Relaxed structures from a DFT study of the aqueous cleavage of the In-O bond of In(OH)2(H2O)-OZn(OH)(H2O)2 (a cluster model of an oxide of In, Ga, Zn or Sn, such as IGZO or ITO) by oxalic acid; 3 further explicit waters

They can include metastable forms and fragments. Learned potentials proposed many of the starting structures.

The reactants' complex (2 C, 17 H, 1 In, 14 O and 1 Zn atoms, singlet), relaxed in B3LYP-D4 in a continuum of water:
35
pbc="F F F"
O -0.248 -3.266 -1.902
Zn 0.887 -1.619 -1.659
O -0.225 -0.508 -2.989
O 2.766 -1.295 -1.891
O 0.624 -1.157 0.247
In 1.106 0.755 1.027
O 1.553 2.631 1.811
O 2.956 0.612 -0.214
O 2.265 -0.293 2.707
O -4.66 -1.626 -1.304
C -3.418 -1.763 -1.284
O -2.768 -2.72 -1.804
C -2.614 -0.665 -0.561
O -2.512 -0.744 0.686
O -2.119 0.25 -1.29
O -0.812 3.229 2.904
O -0.799 0.598 2.226
O -0.096 1.766 -0.585
H -0.081 -3.963 -1.248
H 0.229 0.293 -3.295
H -1.035 -0.193 -2.502
H 3.001 -1.065 -2.801
H 2.935 -0.128 -0.947
H 2.289 2.575 2.439
H 3.174 1.445 -0.662
H 2.178 -1.261 2.674
H 1.973 -0.036 3.598
H -1.271 3.86 2.33
H -1.236 -3.024 -1.82
H 0.109 3.143 2.522
H -0.249 -1.437 0.563
H -1.063 1.519 2.48
H -1.516 0.206 1.65
H -0.928 1.234 -0.79
H -0.395 2.649 -0.315

The products' complex (2 C, 17 H, 1 In, 14 O and 1 Zn atoms, singlet), relaxed in B3LYP-D4 in a continuum of water:
35
pbc="F F F"
O 2.272 -1.117 -1.352
Zn 1.921 -0.329 0.36
O 3.276 0.108 1.803
O 0.669 -1.483 1.458
O 1.065 1.473 0.046
In -1.634 -0.192 -1.377
O -1.493 0.972 0.37
O -1.74 1.286 -2.843
O 0.05 -1.025 -2.504
O -3.482 -1.279 -1.672
C -3.61 -2.398 -1.047
O -4.601 -3.125 -1.099
C -2.389 -2.835 -0.159
O -1.381 -2.036 -0.187
O -2.453 -3.878 0.489
O -0.647 0.332 2.881
O 0.749 2.296 -2.503
O 1.813 1.703 3.382
H 2.585 -2.031 -1.28
H 2.841 0.734 2.447
H -2.014 1.783 0.261
H -0.053 -1.848 0.884
H 0.185 -0.891 2.105
H 1.835 2.627 3.081
H 1.306 1.847 -3.155
H 0.991 -1.093 -2.024
H 0.201 -0.516 -3.316
H 1.063 1.759 -0.91
H 2.038 1.742 4.326
H 0.11 0.924 3.069
H -2.434 1.927 -2.628
H -0.178 1.97 -2.686
H 4.083 0.55 1.493
H -1.032 0.652 2.024
H 0.085 1.39 0.262

An intermediate (2 C, 17 H, 1 In, 14 O and 1 Zn atoms, singlet), relaxed in B3LYP-D4 in a continuum of water:
35
pbc="F F F"
O 2.892 -1.569 -1.117
Zn 2.337 -0.552 0.405
O 3.484 0.402 1.788
O 1.257 -1.602 1.798
O 0.959 0.726 -0.28
In -0.75 -0.122 -1.32
O -2.128 1.149 -0.029
O -0.874 1.223 -2.912
O 0.634 -1.597 -2.34
O -2.463 -1.386 -1.884
C -2.755 -2.358 -1.102
O -3.666 -3.17 -1.28
C -1.856 -2.501 0.18
O -0.93 -1.617 0.303
O -2.072 -3.415 0.974
O 1.46 0.542 3.55
O -2.521 3.044 -1.911
O -0.2 1.881 1.841
H 3.235 -2.443 -0.881
H 2.887 0.592 2.562
H -1.613 1.501 0.736
H 0.35 -1.698 1.401
H 1.163 -1.035 2.596
H -2.388 1.936 -0.579
H -1.945 2.411 -2.434
H 1.568 -1.636 -1.903
H 0.778 -1.371 -3.273
H -1.153 0.763 -3.719
H -0.058 2.84 1.842
H 1.41 0.745 4.496
H -3.393 3.012 -2.332
H 1.365 1.4 -0.848
H 3.862 1.252 1.511
H 0.798 1.119 3.093
H 0.327 1.534 1.068

An intermediate (2 C, 17 H, 1 In, 14 O and 1 Zn atoms, singlet), relaxed in B3LYP-D4 in a continuum of water:
35
pbc="F F F"
O -0.618 -2.779 1.434
Zn -0.002 -1.768 -0.37
O -1.987 -1.346 -0.72
O 0.586 -3.668 -0.99
O 0.959 -0.401 0.677
In 1.026 1.708 0.244
O 3.039 1.554 1.451
O 1.913 1.116 -1.611
O 1.371 3.767 0.17
O -1.423 2.086 3.912
C -0.978 1.614 2.853
O -0.003 2.113 2.192
C -1.64 0.331 2.307
O -1.434 -0.729 2.945
O -2.34 0.444 1.257
O -1.548 0.347 -2.834
O 0.711 -1.004 -2.201
O -1.069 1.889 -0.618
H -1.02 -2.093 2.033
H -2.262 -0.767 0.041
H -2.077 -0.781 -1.521
H 1.293 -3.713 -1.654
H 0.853 -4.271 -0.276
H 3.092 0.757 2.004
H 1.788 1.799 -2.286
H -1.879 0.547 -3.723
H 1.969 3.957 -0.567
H 3.166 2.3 2.062
H -1.312 -3.439 1.284
H -0.705 -0.152 -2.937
H 0.889 -0.565 1.628
H 1.269 -1.596 -2.727
H 1.264 -0.127 -2.015
H -1.672 1.447 0.034
H -1.22 1.424 -1.477

An intermediate (2 C, 17 H, 1 In, 14 O and 1 Zn atoms, singlet), relaxed in B3LYP-D4 in a continuum of water:
35
pbc="F F F"
O 2.438 -1.501 -1.192
Zn 2.088 -0.499 0.377
O 3.224 0.646 1.593
O 1.025 -1.34 1.889
O 0.672 0.823 -0.355
In -1.37 -0.167 -1.099
O -2.364 1.173 0.201
O -1.356 0.974 -2.859
O 0.06 -1.544 -2.191
O -3 -1.599 -1.477
C -3.103 -2.591 -0.672
O -3.955 -3.48 -0.738
C -2.042 -2.654 0.488
O -1.182 -1.697 0.5
O -2.085 -3.577 1.3
O 1.176 1.053 3.263
O 1.04 2.057 -2.609
O -0.448 2.316 1.495
H 2.804 -2.378 -1.008
H 2.615 0.959 2.318
H -2.986 0.682 0.76
H 0.125 -1.554 1.515
H 0.897 -0.646 2.576
H -1.298 1.932 1.082
H 1.664 1.63 -3.215
H 1.02 -1.571 -1.829
H 0.133 -1.291 -3.124
H 0.967 1.337 -1.18
H -0.496 3.279 1.401
H 1.131 1.345 4.185
H -2.054 1.645 -2.818
H 0.13 1.706 -2.859
H 3.614 1.439 1.19
H 0.521 1.594 2.754
H 0.394 1.5 0.335

A reactant or product on its own (2 C, 5 H, 1 In and 7 O atoms, singlet), relaxed in B3LYP-D4 in a continuum of water:
15
pbc="F F F"
O -2.315 0.971 2.484
C -2.417 0.224 1.539
O -3.529 -0.436 1.262
C -1.26 -0.054 0.535
O -1.503 -0.84 -0.393
O -0.179 0.565 0.78
In 1.654 0.469 -0.364
O 1.688 2.247 -1.327
O 2.98 -0.609 0.716
O 0.773 -0.981 -1.779
H -3.387 -0.978 0.457
H 2.607 2.521 -1.475
H 3.817 -0.121 0.782
H 1.22 -1.846 -1.789
H -0.148 -1.132 -1.428
